Relaxed structures: Fm-3m Au(111) on R-3m Ba3P2O8(0001)

4 cells of Au(111) on 1 of Ba3P2O8(0001), with [01-1] along [1-210]; the film is strained by −4.1% and −4.1% in the plane and +5.5% along its normal. The learned potential PET-MAD placed the film on the substrate, for up to three pairs of terminations. DFT then relaxed up to 6 Å on each side of the interface, with the rest of the substrate held and the rest of the film rigid, and the same atoms of each slab alone.

The interface (Au20Ba9O24P6), relaxed in r2SCAN+rVV10:
59
Lattice="5.575 0 0 -2.7875 4.8281 0 0 0 46.08" pbc="T T F"
Ba -2.787 4.827 6.883
O 2.78 0.162 7.309
O 1.535 2.341 7.316
O 4.044 2.331 7.317
P 2.786 1.609 7.852
O 2.785 1.602 9.395
Ba 0.001 3.222 9.353
O -2.787 4.827 9.407
P 0 0 10.947
O 0 1.455 11.469
O -1.528 4.101 11.469
O 1.528 4.101 11.469
Ba 2.787 1.609 12.009
Ba 0 3.219 13.735
O 1.26 0.727 14.275
O 4.315 0.727 14.275
O 2.788 3.373 14.275
P 0 0 14.805
O 0 0 16.339
Ba 2.787 1.609 16.356
O 0 3.219 16.372
P 0 3.219 17.906
O -1.26 2.491 18.436
O 1.26 2.491 18.436
O 0 4.673 18.436
Ba 0 0 18.977
Ba 2.787 1.609 20.702
O -0.004 1.755 21.244
O -1.267 3.944 21.238
O 1.26 3.944 21.241
P -0.004 3.215 21.759
O -0.006 3.22 23.298
O 2.777 1.613 23.363
Ba 2.781 4.812 23.375
P 2.777 1.595 24.907
O 1.519 0.865 25.433
O 4.034 0.864 25.434
O 2.775 3.043 25.454
Ba -0.01 3.203 25.835
Au 1.077 0.29 28.868
Au 3.867 0.288 28.93
Au 2.474 2.704 28.862
Au -0.318 2.695 29.101
Au -0.373 1.102 31.541
Au 2.412 1.111 31.479
Au -1.774 3.526 31.514
Au 1.027 3.526 31.538
Au 1.029 1.906 34.015
Au 3.816 1.906 34.015
Au -0.365 4.32 34.015
Au 2.423 4.32 34.015
Au 1.034 0.293 36.533
Au 3.821 0.293 36.533
Au -0.36 2.708 36.533
Au 2.428 2.708 36.533
Au -0.36 1.1 39.113
Au 2.428 1.1 39.113
Au -1.754 3.514 39.113
Au 1.034 3.514 39.113

The strained slab of Fm-3m Au(111) alone (Au20), relaxed in r2SCAN+rVV10:
20
Lattice="5.575 0 0 -2.7875 4.8281 0 0 0 24" pbc="T T F"
Au 1.048 0.254 6.933
Au 3.836 0.254 6.934
Au -0.345 2.668 6.937
Au 2.442 2.668 6.932
Au -0.373 1.081 9.51
Au 2.415 1.082 9.505
Au -1.766 3.496 9.508
Au 1.021 3.495 9.509
Au 1.033 1.891 12.008
Au 3.82 1.891 12.008
Au -0.361 4.304 12.008
Au 2.427 4.304 12.008
Au 1.038 0.278 14.526
Au 3.826 0.278 14.526
Au -0.356 2.692 14.526
Au 2.432 2.692 14.526
Au -0.356 1.085 17.106
Au 2.432 1.085 17.106
Au -1.75 3.499 17.106
Au 1.038 3.499 17.106
